Relaxed structures: amorphous In43Sn28Hf15Zn14 oxide

A learned potential made each cell by melting and quenching, and DFT then relaxed it at 0 K.

A cell of the glass, with its volume free (Hf6In16O61Sn10Zn5), relaxed in r2SCAN+rVV10:
98
Lattice="10.7452 0 0 0 10.7452 0 0 0 10.7452" pbc="T T T"
In 8.554 6.952 0.2
Zn 3.319 7.052 0.212
O 4.281 5.295 0.402
O 6.555 0.066 0.576
O 7.543 2.46 0.573
O 7.126 5.269 0.731
O 10.476 3.597 0.751
Zn 3.163 1.479 0.872
O 0.335 8.81 0.904
O 4.925 2.781 1.008
O 1.377 0.616 1.092
O 1.799 5.582 1.111
O 9.593 0.919 1.24
In 5.476 9.049 1.191
O 8.278 8.643 1.391
In 2.191 9.489 1.807
O 4.053 10.634 1.848
O 2.213 2.88 1.92
Sn 6.595 3.67 1.951
Hf 3.365 4.456 2.012
O 9.574 6.389 2.033
O 3.678 7.894 2.041
Zn 0.232 5.104 2.15
Hf 7.873 0.455 2.153
Hf 0.306 2.041 2.317
Sn 9.979 8.351 2.541
O 6.446 1.675 3.025
O 6.444 9.625 2.979
O 5.125 4.366 3.146
O 7.886 4.265 3.364
Zn 8.211 6.122 3.503
O 1.067 8.387 3.491
O 9.006 9.99 3.525
O 9.175 1.728 3.582
O 0.142 3.807 3.592
Sn 4.913 0.066 3.692
O 2.625 5.328 3.677
O 0.938 0.99 3.887
In 3.036 7.42 4.036
O 6.668 7.007 4.261
O 3.97 1.67 4.413
O 9.301 7.638 4.41
O 3.381 9.658 4.396
In 5.525 3.005 4.683
Hf 7.496 8.861 4.709
In 9.025 3.42 4.924
Sn 9.964 0.436 5.014
In 1.302 4.621 5.21
O 6.144 10.407 5.289
In 2.404 0.585 5.377
O 7.252 2.535 5.722
O 4.298 7.109 5.656
In 0.324 8.149 5.705
O 1.735 6.638 5.847
O 0.693 10.18 5.926
O 10.096 4.864 6.084
Sn 6.024 6.349 6.132
O 8.757 9.888 6.115
O 10.006 1.971 6.315
O 1.88 2.902 6.415
O 4.909 4.053 6.409
O 7.563 5.204 6.62
O 7.046 8.065 6.572
O 3.663 0.848 7.179
O 9.885 7.42 7.269
In 5.757 10.681 7.255
In 3.202 7.219 7.435
In 6.718 3.392 7.517
In 3.615 2.965 7.788
Hf 9.23 5.586 7.83
O 1.785 8.721 7.79
Sn 0.486 2.25 7.915
Sn 8.545 8.824 7.882
O 4.427 9.121 7.955
O 5.205 6.349 8.087
O 6.469 1.53 8.417
O 10.364 4.005 8.613
O 1.217 0.526 8.745
O 7.02 9.76 8.674
Sn 2.925 10.234 8.729
Zn 5.92 8.173 8.823
O 7.8 6.98 8.981
O 2.033 3.113 9.126
O 5.202 3.651 9.137
O 7.847 4.332 9.084
O 9.686 1.575 9.21
O 2.334 6.389 9.21
O 9.851 9.189 9.332
In 0.795 7.93 9.521
O 10.248 6.229 9.792
O 3.964 0.867 9.895
Hf 5.805 5.472 9.911
In 1.183 4.779 10.021
Sn 9.063 3.158 10.179
Sn 5.783 1.642 10.291
In 10.614 0.027 10.404
O 2.63 8.999 10.38
O 5.476 7.53 10.582

A cell of the glass, with its volume free (Hf5In16O61Sn11Zn5), relaxed in r2SCAN+rVV10:
98
Lattice="10.8761 0 0 0 10.8761 0 0 0 10.8761" pbc="T T T"
Zn 1.172 5.922 0.047
Zn 4.226 0.434 0.181
O 8.495 4.389 0.233
O 4.852 4.815 0.517
In 7.284 10.587 0.522
O 10.34 6.43 0.606
In 1.941 2.637 0.765
O 1.363 9.096 0.84
O 2.866 6.517 0.926
In 6.814 5.451 1.018
O 10.738 2.87 1.202
In 10.279 9.29 1.304
O 4.017 9.345 1.432
O 5.759 0.797 1.467
O 2.96 1.101 1.87
In 9.978 4.977 2.106
O 7.462 8.993 2.136
Sn 3.864 5.457 2.246
O 3.02 3.677 2.323
O 8.338 1.438 2.363
O 5.578 6.612 2.376
O 0.056 0.036 2.496
In 2.163 10.142 2.542
O 8.112 5.897 2.719
In 5.465 8.691 2.737
Sn 6.531 2.021 2.805
O 6.2 3.97 2.75
O 10.252 8.141 2.953
Sn 10.185 1.795 3.186
O 0.964 5.657 3.178
Sn 8.433 7.703 3.604
Sn 3.179 2.076 3.65
O 1.163 2.293 3.785
O 9.856 3.748 3.778
O 2.113 8.584 3.959
O 4.135 5.826 4.22
O 3.062 0.185 4.35
O 5.208 1.804 4.27
Hf 6.21 5.307 4.351
Sn 0.621 7.309 4.395
O 5.36 9.364 4.649
In 1.177 4.204 4.72
O 6.884 7.117 4.83
O 9.666 6.586 4.929
O 8.329 9.3 4.875
O 9.528 1.23 5.059
O 3.088 3.42 5.127
Zn 4.825 0.219 5.44
Zn 9.354 4.792 5.448
O 7.555 4.215 5.492
Zn 9.826 10.229 5.601
In 2.048 9.924 5.752
O 1.506 6.168 5.891
O 0.229 8.759 5.945
Sn 6.788 8.822 6.041
O 5.326 4.958 6.217
In 3.68 6.478 6.214
O 0.8 0.602 6.631
O 0.034 3.74 6.556
Sn 10.079 1.822 6.945
In 4.064 3.287 6.906
O 2.895 8.313 6.941
O 6.103 10.566 6.883
O 3.416 0.09 7.117
O 5.385 7.749 7.112
Sn 6.962 4.135 7.45
O 9.024 0.091 7.535
O 5.808 2.486 7.608
In 1.076 7.677 7.743
O 2.442 2.439 7.782
O 3.008 5.025 7.845
O 7.79 8.574 7.847
O 8.46 2.728 7.897
O 8.113 5.643 8.067
In 4.588 9.492 8.154
In 7.061 0.932 8.347
Sn 1.251 3.875 8.372
Hf 1.911 0.532 8.519
In 6.536 7.043 8.749
O 10.139 7.418 8.747
Hf 9.487 9.359 8.719
O 0.57 9.76 8.65
O 5.607 5.051 8.837
O 0.172 1.977 8.88
O 10.553 4.541 9.37
O 2.073 6.971 9.483
O 3.086 9.886 9.521
O 5.818 10.534 9.739
Hf 3.882 5.557 9.755
Sn 9.206 5.956 9.809
O 4.653 7.483 9.819
O 8.007 1.294 10.21
O 2.706 1.389 10.199
In 9.491 2.699 10.252
O 2.181 4.283 10.259
O 7.574 6.919 10.541
O 9.032 9.631 10.629
Hf 2.979 8.383 10.799

A cell of the glass, with its volume free (Hf6In16O62Sn10Zn6), relaxed in r2SCAN+rVV10:
100
Lattice="10.8786 0 0 0 10.8786 0 0 0 10.8786" pbc="T T T"
Hf 0.732 3.291 0.061
O 9.631 10.11 0.098
O 2.353 10.683 0.145
In 4.676 2.606 0.252
O 5.927 6.005 0.257
O 2.197 4.625 0.47
In 8.853 1.149 0.585
Zn 0.536 10.467 0.718
O 2.996 7.393 0.765
O 0.125 1.509 1.2
O 2.689 2.311 1.208
O 6.626 3.049 1.202
O 4.479 4.372 1.608
O 8.458 5.191 1.587
In 9.327 8.202 1.746
O 5.011 1.051 1.811
Sn 6.433 4.972 1.811
O 7.542 0 1.937
O 0.079 6.637 1.926
In 5.857 9.695 1.928
Sn 3.054 0.49 1.961
O 7.138 7.992 1.956
Zn 1.703 7.699 2.131
O 0.21 9.267 2.202
O 0.532 3.866 2.255
O 8.787 2.192 2.424
Hf 2.636 4.112 2.404
O 3.773 9.56 2.357
Sn 6.85 1.694 2.716
Hf 9.975 5.373 2.996
Hf 10.632 2.084 3.238
O 1.785 0.717 3.512
O 2.929 5.73 3.505
O 6.184 5.516 3.708
O 8.972 7.113 3.8
O 3.578 2.991 4.015
Zn 0.573 9.768 4.041
In 6.874 7.506 4.064
O 1.948 8.319 4.078
O 9.64 3.687 4.164
O 5.917 9.372 4.151
O 10.15 0.456 4.317
Zn 3.823 9.091 4.304
O 6.417 1.699 4.593
In 4.558 4.754 4.836
O 0.275 5.851 4.873
O 0.959 2.713 4.98
O 3.993 0.069 5.179
Hf 2.663 1.607 5.241
Sn 2.17 6.619 5.182
O 4.165 7.384 5.423
Sn 6.01 0.021 5.642
In 9.703 7.219 5.813
O 10.659 9.197 5.868
O 7.927 10.14 5.908
Sn 10.516 3.883 5.974
O 2.938 4.974 6.107
O 7.328 7.11 6.119
Sn 9.716 0.134 6.215
O 9.035 5.171 6.316
O 5.695 4.458 6.546
O 9.629 2.146 6.72
O 1.529 0.476 6.832
O 1.817 7.547 6.985
O 3.483 2.298 7.1
Zn 7.276 8.701 7.117
Sn 7.333 5.324 7.235
O 5.486 9.542 7.185
O 6.451 1.138 7.334
In 3.998 8.003 7.401
Zn 1.207 9.386 7.358
O 0.603 4.646 7.532
O 9.878 7.361 7.896
In 5.518 2.859 7.968
In 2.612 4.094 7.992
O 9.764 10.734 8.214
O 7.462 3.673 8.441
Sn 2.684 0.9 8.517
O 2.997 9.775 8.454
In 8.707 2.014 8.561
Sn 0.693 6.488 8.667
O 2.567 5.939 8.921
O 7.514 6.231 8.95
O 7.584 9.125 8.938
In 6.097 10.697 9.057
O 4.686 7.47 9.242
O 1.661 2.444 9.312
Hf 9.623 8.97 9.333
O 4.404 3.918 9.438
O 0.75 8.449 9.415
O 4.483 1.205 9.463
O 7.433 1.148 9.945
O 10.833 5.187 10.084
O 9.588 2.954 10.307
In 8.791 5.214 10.291
In 6.66 7.705 10.26
In 3.374 8.93 10.4
In 3.851 5.782 10.577
O 8.904 7.501 10.689
O 5.462 9.5 10.736

A cell of the glass, with its volume free (Hf5In16O61Sn11Zn5), relaxed in r2SCAN+rVV10:
98
Lattice="10.9271 0 0 0 10.9271 0 0 0 10.9271" pbc="T T T"
In 0.206 2.248 0.006
In 8.061 3.494 0.065
O 4.615 7.081 0.526
O 1.802 8.827 0.502
Sn 7.862 0.125 0.613
In 7.979 7.228 0.563
O 10.066 6.952 0.724
In 4.79 1.304 0.889
O 10.019 3.852 0.879
Sn 5.016 5.079 1.015
O 7.066 5.139 1.037
O 7.251 1.956 1.364
O 1.653 6.076 1.396
In 1.675 10.738 1.566
Sn 0.64 7.804 1.739
O 4.966 3.192 1.794
O 3.478 0.434 2.246
O 0.199 1.427 2.286
O 7.032 7.474 2.344
O 8.484 10.293 2.367
In 4.792 7.815 2.498
O 5.655 9.666 2.758
O 4.271 5.601 2.88
O 0.515 9.535 2.856
In 10.444 3.42 2.97
O 2.747 7.944 3.025
In 6.59 2.63 3.206
O 1.527 3.984 3.312
Sn 2.249 5.828 3.345
Zn 7.829 5.964 3.372
In 9.971 0.304 3.728
O 0.56 7.019 3.753
Hf 7.412 9.098 3.792
O 8.813 2.256 3.864
O 9.41 4.92 3.965
In 4.341 10.665 4.072
O 6.696 4.494 4.165
O 8.638 7.643 4.319
O 5.89 1.09 4.371
Zn 2.407 2.823 4.53
O 5.48 7.305 4.567
Hf 1.647 8.745 4.606
Hf 5.02 5.351 5.028
O 8.504 10.508 5.021
O 3.169 1.107 5.127
O 4.166 3.55 5.122
O 2.976 6.065 5.291
In 9.973 6.499 5.348
O 3.467 9.163 5.341
O 0.403 10.293 5.262
In 8.313 3.533 5.54
O 6.258 9.486 5.458
O 0.833 2.46 5.692
Sn 6.961 0.362 6.091
Zn 1.603 0.732 6.235
O 0.974 7.764 6.23
O 6.741 2.366 6.366
O 8.341 5.415 6.414
Hf 4.562 2.094 6.52
O 0.305 5.327 6.504
Hf 5.026 8.112 6.477
O 5.495 6.039 6.844
O 5.145 0.266 7.124
O 9.407 2.728 7.116
In 10.879 9.227 7.246
Sn 2.012 6.298 7.253
Sn 0.365 3.477 7.365
O 9.329 7.703 7.407
O 1.638 10.3 7.644
O 2.876 1.775 7.8
O 2.218 4.359 7.815
O 3.511 7.557 7.789
O 7.709 10.888 7.924
O 4.842 3.342 8.03
O 6.165 8.683 8.097
Sn 8.787 5.66 8.285
In 9.405 1.096 8.426
Zn 5.792 4.938 8.461
Sn 8.11 8.902 8.637
O 0.403 1.967 8.751
O 9.885 9.979 8.83
Zn 5.448 10.413 8.91
O 10.334 4.681 9.013
O 7.517 4.295 9.141
Sn 2.372 0.34 9.174
O 1.499 6.744 9.249
Sn 3.23 3.383 9.26
O 7.88 6.979 9.454
O 3.719 9.873 9.678
In 3.142 7.881 10.009
O 4.46 4.79 10.074
O 3.493 1.68 10.297
O 9.02 1.487 10.472
O 6.098 0.277 10.6
O 1.712 3.701 10.591
In 0.519 5.435 10.644
O 1.035 0.389 10.667
O 7.992 9.242 10.674

A cell of the glass, with its volume free (Hf6In16O61Sn10Zn5), relaxed in r2SCAN+rVV10:
98
Lattice="10.8953 0 0 0 10.8953 0 0 0 10.8953" pbc="T T T"
O 10.539 5.792 0.027
O 3.125 1.935 0.358
Hf 2.456 9.038 0.449
O 2.45 4.482 0.553
In 5.394 10.735 0.565
Sn 1.276 1.261 0.726
O 9.374 3.619 0.833
O 10.188 0.885 0.872
O 7.659 6.096 0.944
O 6.808 9.308 0.986
Sn 0.502 4.189 1.152
In 5.886 7.468 1.287
Hf 4.254 3.255 1.454
In 10.41 7.289 1.547
O 4.434 5.684 1.585
O 3.943 8.359 1.658
O 9.701 9.25 1.787
O 1.813 10.562 1.788
O 5.032 1.363 1.95
O 7.981 1.451 1.881
O 1.398 8.016 2.214
O 0.815 2.532 2.416
Zn 8.002 9.765 2.494
O 6.129 3.655 2.584
O 0.909 5.489 2.703
In 2.927 6.696 2.739
In 7.641 5.313 2.936
In 9.712 2.074 3.065
O 3.228 3.51 3.152
O 9.309 6.749 3.219
In 0.518 9.718 3.203
Sn 6.546 1.605 3.277
O 6.472 7.125 3.303
O 9.361 4.132 3.455
O 6.768 10.557 3.695
O 10.008 0.116 3.973
In 4.802 4.228 4.322
Sn 10.488 5.589 4.353
O 8.149 1.973 4.631
In 1.919 2.732 4.572
O 3.867 6.208 4.588
O 5.506 2.252 4.838
O 1.68 9.102 4.82
O 6.596 5.091 4.967
Sn 5.775 7.075 5.187
O 10.885 2.324 5.251
O 5.004 8.896 5.378
O 2.885 1.015 5.52
O 1.008 4.691 5.544
Zn 3.37 9.94 5.455
O 10.531 7.277 5.616
Zn 6.462 10.187 5.571
Sn 9.566 0.775 5.869
O 3.461 3.704 5.948
In 7.601 3.478 6.008
O 9.177 4.964 6.036
Hf 4.451 1.885 6.541
O 8.15 10.439 6.482
O 7.425 7.433 6.564
Hf 0.866 8.686 6.606
In 3.016 5.611 6.677
O 0.105 10.623 6.877
O 5.387 0.199 7.01
Hf 10.73 3.634 6.982
O 4.992 6.468 7.052
O 9.136 2.389 7.152
Sn 9.261 6.68 7.166
O 5.987 3.201 7.25
O 1.886 7.158 7.374
O 2.677 9.729 7.431
O 1.249 2.563 7.833
In 1.683 0.555 8.014
O 10.303 8.113 8.127
O 10.544 5.266 8.235
Sn 6.315 7.232 8.347
Zn 7.627 10.399 8.303
Zn 4.454 9.944 8.366
O 3.825 1.871 8.504
O 6.251 9.148 8.727
O 2.877 5.048 8.764
O 8.052 6.259 8.853
In 5.863 2.707 9.195
In 0.849 6.758 9.222
O 8.884 0.244 9.529
In 2.494 3.155 9.51
O 7.858 3.413 9.689
O 1.252 10.835 10.003
O 5.456 6.804 10.09
O 6.574 1.174 10.342
O 3.903 9.977 10.27
Sn 8.621 5.083 10.442
O 2.558 7.225 10.384
O 0.632 2.856 10.476
O 4.873 3.938 10.49
Sn 3.83 5.721 10.462
In 10.162 9.974 10.561
O 0.436 8.352 10.696
Hf 8.52 1.798 10.862

A cell of the glass, with its volume free (Hf6In16O63Sn11Zn5), relaxed in r2SCAN+rVV10:
101
Lattice="10.8056 0 0 0 10.8056 0 0 0 10.8056" pbc="T T T"
O 0.744 4.003 0.128
In 1.992 8.392 0.134
O 6.087 10.528 0.118
O 3.497 4.607 0.639
O 7.205 7.491 0.74
O 7.464 1.849 0.787
O 3.561 1.854 0.798
In 9.042 8.638 0.823
O 0.352 9.585 0.912
O 3.267 9.776 0.896
O 0.101 1.433 0.955
In 7.152 3.881 1.287
O 4.355 7.004 1.284
O 1.536 6.786 1.442
Sn 0.044 3.478 1.929
Sn 6.766 0.286 1.968
O 8.814 10.352 2.028
Sn 2.91 5.43 2.315
Hf 5.924 7.257 2.442
Sn 0.248 0.091 2.526
O 8.879 3.582 2.508
Zn 4.18 2.044 2.573
O 6.995 5.584 2.623
O 1.93 3.631 2.731
O 5.897 3.047 2.823
O 9.486 7.797 2.778
O 6.752 9.093 2.809
Zn 3.287 9.821 2.823
O 4.943 0.225 2.986
O 10.679 5.313 3.037
O 2.106 0.692 3.212
Sn 0.609 7.231 3.185
O 1.424 9.089 3.381
O 10.716 2.056 3.516
O 4.528 5.551 3.575
In 8.742 5.679 3.668
O 7.45 0.593 3.872
O 4.484 8.345 3.875
O 2.291 6.425 3.985
Hf 8.42 9.272 3.962
In 8.658 2.211 4.096
O 10.113 10.357 4.272
Sn 1.814 2.267 4.436
O 3.747 2.728 4.429
Hf 5.39 3.896 4.636
O 7.688 7.313 4.664
In 5.509 10.011 4.859
O 7.32 3.489 5.174
O 0.104 7.288 5.201
Hf 3.878 6.926 5.259
In 0.81 9.423 5.451
O 9.261 5.179 5.649
O 1.085 3.64 5.693
O 5.49 5.718 5.731
O 7.453 9.688 5.702
O 1.481 0.829 6.137
O 9.312 2.005 6.148
Hf 0.416 5.535 6.215
O 4.433 0.159 6.304
O 2.52 8.672 6.439
O 2.59 5.891 6.527
Sn 6.975 6.882 6.484
O 5.338 8.122 6.508
O 5.013 3.258 6.679
In 8.63 0.172 6.9
Sn 8.387 3.765 6.904
O 10.102 9.576 6.869
Zn 3.257 4.117 7.151
Zn 5.386 1.395 7.352
In 0.419 2.286 7.382
In 2.756 10.557 7.553
O 10.159 4.171 7.788
O 7.316 5.293 7.807
Zn 2.184 7.383 7.881
O 0.298 6.562 7.974
O 6.901 0.036 8.091
O 7.852 7.824 8.102
O 7.482 2.587 8.298
O 1.877 3.384 8.295
In 5.872 9.033 8.381
In 9.963 8.359 8.483
O 9.966 1.208 8.703
In 5.811 3.726 8.739
O 4.024 4.671 8.878
O 4.051 9.771 8.983
O 1.014 9.255 9.132
O 4.792 1.829 9.187
O 5.673 7.156 9.278
O 2.092 0.862 9.439
In 10.492 5.17 9.641
O 2.671 6.981 9.636
In 7.779 0.941 9.78
Hf 7.549 6.388 9.868
O 9.104 9.983 9.951
Sn 0.244 0.172 10.083
In 2.668 3.096 10.168
O 9.575 7.138 10.159
Sn 4.315 6.062 10.277
Sn 4.142 0.322 10.482
O 8.603 4.753 10.519
O 6.122 4.939 10.536
